Relaxed structures: Fm-3m YB12(100) on Pm-3m YMg(100)

1 cell of YB12(100) on 2 of YMg(100), with [01-1] along [011]; the film is strained by +1.6% and +1.6% in the plane and −0.7% along its normal. The learned potential PET-MAD placed the film on the substrate, for up to three pairs of terminations. DFT then relaxed up to 6 Å on each side of the interface, with the rest of the substrate held and the rest of the film rigid, and the same atoms of each slab alone.

The interface (36 B, 8 Mg and 11 Y atoms), relaxed in r2SCAN+rVV10:
55
Lattice="3.8025 3.8025 0 -3.8025 3.8025 0 0 0 38.4" pbc="T T F"
Mg 1.901 1.901 6.925
Mg 1.901 5.703 6.925
Y -0.002 3.802 8.868
Y 3.8 3.802 8.868
Mg -1.9 1.901 10.779
Mg -1.9 5.703 10.779
Y 0 0 12.653
Y 0 3.803 12.653
Mg -1.901 1.901 14.554
Mg 1.901 1.901 14.554
Y -0.001 3.802 16.433
Y 3.802 3.802 16.433
Mg 1.899 5.702 18.245
Mg 1.9 1.901 18.268
Y -0.004 3.8 20.348
Y 3.8 3.801 20.348
B -0.536 1.897 21.82
B 0.527 5.7 21.819
B -1.906 2.842 21.938
B 1.897 4.754 21.94
B 0.889 1.897 22.783
B -0.898 5.699 22.782
B 1.897 3.342 23.022
B -1.906 4.256 23.017
B 0.595 0.621 24.212
B 0.592 3.171 24.212
B -0.604 4.424 24.212
B -0.6 6.973 24.212
Y 1.898 5.7 24.309
B -0.586 5.699 25.45
B 0.578 1.897 25.451
B 1.897 3.147 25.476
B -1.905 4.449 25.48
B -0.625 1.897 26.688
B -1.906 3.18 26.689
B 1.897 4.415 26.682
B 0.619 5.698 26.683
B -0.611 3.192 27.924
B 0.606 4.406 27.924
B 3.19 4.404 27.922
B 0.603 6.991 27.924
Y -1.905 5.698 27.957
B -0.623 1.897 29.155
B -1.906 3.175 29.158
B 1.897 4.42 29.158
B 0.614 5.699 29.159
B 0.582 1.897 30.42
B 1.896 3.212 30.416
B -1.906 4.375 30.424
B -0.592 5.699 30.421
B 0.567 0.57 31.507
B 0.578 3.223 31.513
B 3.213 3.221 31.514
B -0.576 4.373 31.505
Y 1.894 5.696 31.509

The strained slab of Fm-3m YB12(100) alone (36 B and 3 Y atoms), relaxed in r2SCAN+rVV10:
39
Lattice="3.8025 3.8025 0 -3.8025 3.8025 0 0 0 23.04" pbc="T T F"
B -0.499 1.895 6.748
B -1.908 2.741 6.723
B 1.894 4.851 6.722
B 0.485 5.697 6.749
B 0.926 1.895 7.56
B -0.94 5.697 7.561
B 1.894 3.365 7.742
B -1.908 4.227 7.742
B 0.613 0.615 8.971
B 0.613 3.175 8.97
B 3.176 3.176 8.97
B -0.627 4.417 8.971
Y 1.895 5.698 9.202
B 0.585 1.896 10.228
B -0.598 5.698 10.226
B 1.895 3.144 10.27
B -1.908 4.449 10.274
B -0.627 1.895 11.483
B -1.909 3.179 11.485
B 1.894 4.414 11.478
B 0.616 5.697 11.479
B -0.614 3.191 12.719
B 0.603 4.405 12.719
B 3.187 4.402 12.717
B 0.6 6.989 12.719
Y 1.895 1.894 12.752
B -0.626 1.895 13.951
B -1.908 3.173 13.954
B 1.894 4.419 13.953
B 0.612 5.698 13.954
B 0.579 1.895 15.215
B 1.893 3.211 15.211
B -1.909 4.373 15.219
B -0.594 5.698 15.216
B 0.564 0.569 16.302
B 0.575 3.222 16.309
B 3.21 3.22 16.31
B -0.579 4.372 16.301
Y 1.891 5.695 16.305

The interface (36 B, 8 Mg and 11 Y atoms), relaxed in r2SCAN+rVV10:
55
Lattice="3.8025 3.8025 0 -3.8025 3.8025 0 0 0 38.4" pbc="T T F"
Y -0.003 3.804 7.58
Y 3.8 3.804 7.58
Mg -1.902 1.904 9.407
Mg 1.901 1.904 9.407
Y -0.004 3.805 11.304
Y 3.798 3.805 11.304
Mg -1.901 1.901 13.196
Mg 1.901 1.901 13.196
Y 0 0 15.098
Y 0 3.803 15.098
Mg 1.9 1.901 17.014
Mg 1.901 5.703 17.014
Y -0.001 7.604 18.75
Y -0.001 3.801 18.982
Mg 1.9 1.901 20.446
Mg 1.9 5.702 20.446
B -0.002 2.405 21.384
B -0.002 5.198 21.383
B -0.947 3.801 21.573
B 0.944 3.801 21.573
B -0.001 1.021 22.442
B -0.001 6.583 22.44
B -2.359 3.802 22.665
B 2.357 3.802 22.663
B -1.281 1.298 23.864
B 1.278 1.299 23.865
B -1.279 6.306 23.865
B 1.276 6.305 23.865
Y -0.001 3.803 23.955
B -0.001 1.31 25.095
B -2.544 3.802 25.125
B 2.542 3.803 25.127
B -0.002 6.294 25.098
B -0.002 2.519 26.331
B -1.28 3.801 26.332
B 1.279 3.803 26.337
B -0.002 5.086 26.338
B -1.293 2.51 27.572
B 1.291 2.508 27.57
Y 3.802 3.802 27.605
B -1.296 5.094 27.572
B 1.293 5.099 27.572
B -0.002 2.524 28.806
B -1.284 3.803 28.807
B 1.28 3.803 28.804
B -0.002 5.081 28.807
B -0.003 1.316 30.064
B -2.49 3.803 30.069
B 2.486 3.803 30.068
B -0.002 6.281 30.073
B -1.321 1.327 31.162
B 1.314 1.325 31.163
B -2.474 2.477 31.154
B 2.47 2.476 31.155
Y -0.005 3.8 31.158
